Relaxed surfaces of Nb3Te2 (I4/mmm)

Miller indices refer to the conventional cell with roughly a = 3.5 Å, c = 18.9 Å. A slab's termination, or an adsorbate's site, needn't be the most stable one. Unless it was free, the lattice is the bulk crystal's, which may come from another functional.

A (001) slab with Cl added as an adsorbate (ClNb6Te4), relaxed in RPBE with the first 6 atoms held:
11
Lattice="3.503 3.503 0 -3.503 3.503 0 0 0 20.7979" pbc="T T F"
Te 0 0 6.11
Te 0 3.503 6.11
Nb -1.751 1.751 7.634
Nb 1.751 1.751 7.634
Nb 0 0 9.149
Nb 0 3.503 9.149
Nb -1.751 1.751 10.716
Nb 1.752 1.751 10.755
Te -3.503 3.503 12.186
Te 0.002 3.501 12.186
Cl 1.747 1.756 14.157
